Relaxed point defects in Tb5Pd2Bi (I4/mcm)

Each is one defect in a periodic cell, named by the atoms that it adds and removes. Nearby atoms may have rearranged, and its site needn't be the most stable one. Unless it was free, the lattice is the bulk crystal's, which may come from another functional.

One Pd vacancy (Bi8Pd15Tb40), relaxed in r2SCAN:
63
Lattice="-7.8643 -7.8643 0 0 -15.7287 0 -15.7287 -15.7287 13.5608" pbc="T T T"
Pd -6.746 -20.677 0
Tb -0.075 -15.743 0
Pd -2.84 -14.637 0
Pd -6.78 -12.886 0
Tb -3.946 -11.872 0
Pd -1.017 -10.678 0
Pd -5.012 -8.944 0
Tb -0.153 -7.812 0
Pd -2.855 -6.788 0
Tb -3.88 -4.085 0
Pd -1.09 -2.847 0
Tb -9.025 -20.821 1.894
Tb -6.609 -18.405 1.896
Tb -2.756 -16.95 1.885
Tb -5.153 -14.552 1.885
Tb -9.017 -12.949 1.922
Tb -6.615 -10.547 1.903
Tb -2.75 -9.118 1.897
Tb -5.186 -6.682 1.897
Bi -7.886 -23.59 3.386
Bi -7.867 -15.723 3.374
Bi -3.929 -11.818 3.386
Bi -3.927 -3.934 3.374
Tb -13.012 -24.808 4.875
Tb -10.594 -22.39 4.866
Tb -6.645 -20.859 4.875
Tb -9.063 -18.441 4.875
Tb -13.003 -16.936 4.893
Tb -10.576 -14.508 4.872
Tb -6.648 -13.003 4.878
Tb -9.071 -10.58 4.878
Tb -11.793 -27.519 6.78
Pd -14.657 -26.453 6.78
Pd -10.727 -24.668 6.78
Tb -15.722 -23.589 6.78
Tb -7.869 -23.578 6.78
Pd -12.871 -22.523 6.78
Pd -8.942 -20.739 6.78
Tb -11.781 -19.665 6.78
Pd -14.652 -18.584 6.78
Pd -10.715 -16.799 6.78
Pd -12.867 -14.648 6.78
Pd -8.937 -12.869 6.78
Tb -14.509 -28.723 8.686
Tb -16.927 -26.305 8.686
Tb -13.012 -24.808 8.685
Tb -10.594 -22.39 8.695
Tb -14.512 -20.867 8.683
Tb -16.935 -18.444 8.683
Tb -13.003 -16.936 8.667
Tb -10.576 -14.508 8.689
Bi -15.75 -31.454 10.175
Bi -19.658 -27.546 10.175
Bi -15.731 -23.588 10.187
Bi -19.656 -19.663 10.187
Tb -16.881 -20.814 11.639
Tb -18.484 -32.678 11.676
Tb -20.882 -30.281 11.676
Tb -16.889 -28.686 11.667
Tb -14.473 -26.269 11.665
Tb -18.478 -24.847 11.664
Tb -20.915 -22.411 11.664
Tb -14.48 -18.412 11.658

One interstitial H atom (Bi2HPd4Tb10), relaxed in r2SCAN with the lattice free:
17
Lattice="-7.8708 0 -0.0001 0 -7.8708 0 11.8061 11.8061 6.7944" pbc="T T T"
Pd -2.853 -6.806 0.017
Tb -3.93 -3.948 0.006
Pd -5.007 -1.09 0.017
Tb 0.006 -0.013 0.006
Tb 1.212 -2.742 1.888
Tb -2.715 -1.227 1.908
Tb 2.727 1.202 1.908
Tb -1.2 2.717 1.888
Bi 0.006 -0.013 3.403
H 3.941 -0.013 3.403
Bi 3.941 3.923 3.403
Tb 5.155 1.202 4.898
Tb 1.212 2.717 4.919
Tb 6.67 5.129 4.919
Tb 2.727 6.644 4.898
Pd 5.018 6.781 6.789
Pd 10.735 8.935 6.789
